Relaxed surfaces of HgCd4O5 (I4/m)

Miller indices refer to the conventional cell with roughly a = 7.6 Å, c = 4.8 Å. A slab's termination, or an adsorbate's site, needn't be the most stable one. Unless it was free, the lattice is the bulk crystal's, which may come from another functional.

A (310) slab (40 Cd, 10 Hg and 50 O atoms), relaxed in r2SCAN:
100
Lattice="9.4228 0 0 2.3557 11.8799 0 0 0 24.0382" pbc="T T F"
Hg 2.368 4.745 7.038
O 11.611 11.778 7.042
Hg 7.082 4.758 7.069
O 9.741 4.855 7.139
O 6.967 6.852 7.116
O 7.2 2.658 7.213
O 4.419 4.625 7.164
Cd 4.673 7.139 7.166
Cd 9.515 7.14 7.174
O 2.445 7.454 7.162
O 9.251 9.397 7.243
Cd 9.441 11.813 7.24
O 4.905 0.135 7.272
O 2.269 2.044 7.267
Cd 4.642 2.376 7.265
Cd 9.472 2.352 7.259
Cd 7.082 9.519 7.283
Cd 2.342 9.591 7.253
O 4.903 9.603 7.254
Cd 4.701 11.786 7.257
O 4.735 7.102 9.411
Cd 2.386 7.074 9.544
O 9.407 7.088 9.459
Hg 0.018 0.008 9.621
Hg 4.733 0.006 9.612
Cd 2.351 2.423 9.574
O 4.709 2.444 9.567
Cd 7.085 2.453 9.566
O 9.441 2.56 9.578
Cd 4.708 4.774 9.619
Cd 9.444 4.812 9.574
Cd 7.056 7.065 9.561
O 2.352 9.357 9.646
O 7.08 9.412 9.62
Cd 9.438 9.444 9.596
Cd 4.71 9.455 9.634
O 4.584 11.85 9.622
O 9.58 11.866 9.6
O 7.045 4.784 9.731
O 2.387 4.789 9.763
O 7.114 2.352 11.839
O 4.784 0.029 11.95
O 2.314 2.322 11.918
Cd 9.411 2.382 11.949
O 9.417 9.379 11.941
Cd 2.336 0.035 11.995
Cd 7.101 0.003 12.007
Cd 4.741 2.33 11.971
Cd 2.388 4.728 12.02
Cd 7.049 4.743 12.019
O 9.428 4.89 12.024
O 2.548 7.101 12.038
Hg 4.711 7.117 11.992
O 6.876 7.13 11.969
Hg 9.431 7.131 11.976
Cd 2.388 9.508 11.96
Cd 7.047 9.498 11.953
O 4.73 9.684 11.96
O 9.376 0.029 12.143
O 4.719 4.554 12.074
O 2.392 9.484 14.223
O 7.036 9.483 14.235
O 9.269 2.462 14.305
O 2.414 0.024 14.393
O 4.878 2.294 14.413
Hg 2.37 2.353 14.364
Hg 7.075 2.364 14.357
O 2.358 4.678 14.357
Cd 4.744 4.786 14.366
Cd 9.409 4.81 14.368
O 7.078 4.96 14.363
Cd 2.376 7.148 14.425
Cd 7.057 7.216 14.404
Cd 9.46 9.448 14.394
Cd 4.695 9.481 14.359
O 9.393 11.692 14.393
Cd 2.351 11.842 14.401
Cd 7.095 11.796 14.392
O 9.459 7.165 14.509
O 4.694 7.15 14.556
Cd 2.337 0.021 16.725
O 0.122 0.332 16.656
Cd 9.355 2.46 16.714
Cd 2.398 4.633 16.732
Cd 7.054 4.696 16.693
O 9.245 4.65 16.735
O 4.883 4.836 16.721
Cd 9.489 11.873 16.73
O 2.576 2.441 16.822
Cd 4.769 2.399 16.772
O 2.27 6.771 16.77
Cd 4.639 7.11 16.791
Cd 9.476 7.096 16.792
O 7.206 7.406 16.846
O 4.421 9.421 16.797
O 9.745 9.615 16.827
O 6.95 11.576 16.785
O 6.924 2.2 16.944
Hg 2.372 9.51 16.921
Hg 7.074 9.491 16.924

A (001) slab (40 Cd, 10 Hg and 50 O atoms), relaxed in r2SCAN:
100
Lattice="7.5135 0 0 0 15.027 0 0 0 23.8028" pbc="T T F"
Hg 7.508 7.506 7.045
Hg 7.508 15.019 6.99
O 5.478 0.479 7.083
Cd 2.886 1.582 7.145
O 0.738 2.621 7.141
O 3.965 3.513 7.088
O 6.738 5.558 7.142
O 0.764 9.454 7.142
O 3.537 11.498 7.088
O 6.764 12.391 7.141
Cd 4.616 13.429 7.145
O 2.024 14.533 7.083
Cd 6.076 2.956 7.158
Cd 1.55 4.614 7.181
Cd 4.586 6.052 7.193
O 2.49 6.554 7.195
O 5.012 8.458 7.195
Cd 2.916 8.96 7.193
Cd 5.952 10.398 7.181
Cd 1.426 12.055 7.158
O 2.969 1.431 9.428
O 4.533 13.581 9.428
Cd 5.26 0.748 9.495
Cd 0.772 2.283 9.51
O 6.08 2.948 9.46
Hg 3.773 3.76 9.489
O 1.449 4.576 9.525
O 4.591 6.055 9.53
O 2.911 8.957 9.53
O 6.053 10.436 9.525
Hg 3.729 11.251 9.489
O 1.422 12.063 9.46
Cd 6.73 12.728 9.51
Cd 2.242 14.263 9.495
Cd 6.763 5.265 9.563
Cd 2.275 6.737 9.557
Cd 5.227 8.274 9.557
Cd 0.739 9.746 9.563
O 7.508 15.019 9.649
O 7.508 7.506 9.718
O 5.104 0.818 11.83
Cd 2.95 1.501 11.836
O 0.828 2.393 11.836
O 6.674 12.618 11.836
Cd 4.552 13.511 11.836
O 2.398 14.193 11.83
Hg 7.508 15.019 11.836
Cd 5.997 2.944 11.851
O 3.751 3.749 11.87
Cd 1.505 4.554 11.889
O 6.674 5.105 11.903
Cd 4.552 5.997 11.903
O 2.398 6.68 11.909
Hg 7.508 7.506 11.903
O 5.104 8.332 11.909
Cd 2.95 9.014 11.903
O 0.828 9.907 11.903
Cd 5.997 10.458 11.889
O 3.751 11.263 11.87
Cd 1.505 12.067 11.851
O 7.508 15.019 14.022
O 7.508 7.506 14.091
Cd 5.227 0.761 14.183
O 2.911 1.443 14.21
Cd 0.739 2.233 14.176
O 6.053 2.922 14.214
Cd 6.73 5.215 14.229
Cd 2.242 6.75 14.245
Cd 5.26 8.262 14.245
Cd 0.772 9.797 14.229
O 1.449 12.089 14.214
Cd 6.763 12.779 14.176
O 4.591 13.568 14.21
Cd 2.275 14.251 14.183
Hg 3.729 3.738 14.25
O 1.422 4.55 14.279
O 4.533 6.067 14.312
O 2.969 8.944 14.312
O 6.08 10.462 14.279
Hg 3.773 11.274 14.25
O 5.012 0.944 16.544
Cd 2.916 1.446 16.546
Cd 4.586 13.565 16.546
O 2.49 14.068 16.544
O 0.764 1.94 16.597
Cd 5.952 2.884 16.559
Cd 1.426 4.542 16.581
O 6.764 4.877 16.599
Cd 4.616 5.916 16.594
Cd 2.886 9.096 16.594
O 0.738 10.134 16.599
Cd 6.076 10.47 16.581
Cd 1.55 12.127 16.559
O 6.738 13.071 16.597
O 3.537 3.985 16.651
O 2.024 7.019 16.656
Hg 7.508 7.506 16.749
O 5.478 7.992 16.656
O 3.965 11.027 16.651
Hg 7.508 15.019 16.694

A (112) slab (20 Cd, 5 Hg and 25 O atoms), relaxed in r2SCAN:
50
Lattice="5.8117 0 0 0 10.6257 0 0 0 25.5141" pbc="T T F"
O 4.344 0.747 7.293
Cd 5.156 9.462 7.709
Cd 0.088 1.971 8.01
O 0.242 7.48 8.123
Hg 0.828 5.493 8.261
O 1.444 3.555 8.594
O 1.116 10.57 8.662
Cd 3.068 0.92 9.137
Cd 2.039 8.416 9.052
O 2.959 6.37 9.479
Cd 3.689 4.354 9.729
O 3.915 9.418 9.684
O 4.636 2.407 9.959
Cd 4.868 7.409 10.263
Hg 0.061 10.595 10.682
O 5.679 5.329 10.797
Cd 0.841 3.178 10.928
O 1.01 8.402 11.14
O 2.072 1.061 11.365
Cd 1.984 6.369 11.564
O 2.669 4.167 11.778
Cd 2.898 9.588 11.922
Cd 3.85 2.191 12.232
O 3.891 7.663 12.426
O 4.857 0 12.757
Hg 4.857 5.313 12.757
O 0.011 2.963 13.088
Cd 0.052 8.435 13.282
Cd 1.004 1.037 13.592
O 1.233 6.459 13.736
Cd 1.918 4.257 13.95
O 1.83 9.565 14.149
O 2.892 2.224 14.374
Cd 3.061 7.448 14.586
O 4.035 5.296 14.717
Hg 3.841 0.031 14.832
Cd 4.846 3.217 15.251
O 5.078 8.219 15.555
O 5.798 1.208 15.831
Cd 0.213 6.272 15.785
O 0.943 4.256 16.035
Cd 0.834 9.706 16.377
Cd 1.863 2.209 16.462
O 2.786 0.056 16.853
O 2.458 7.071 16.92
Hg 3.074 5.133 17.253
O 3.66 3.146 17.391
Cd 3.814 8.654 17.504
Cd 4.558 1.163 17.805
O 5.369 9.879 18.221
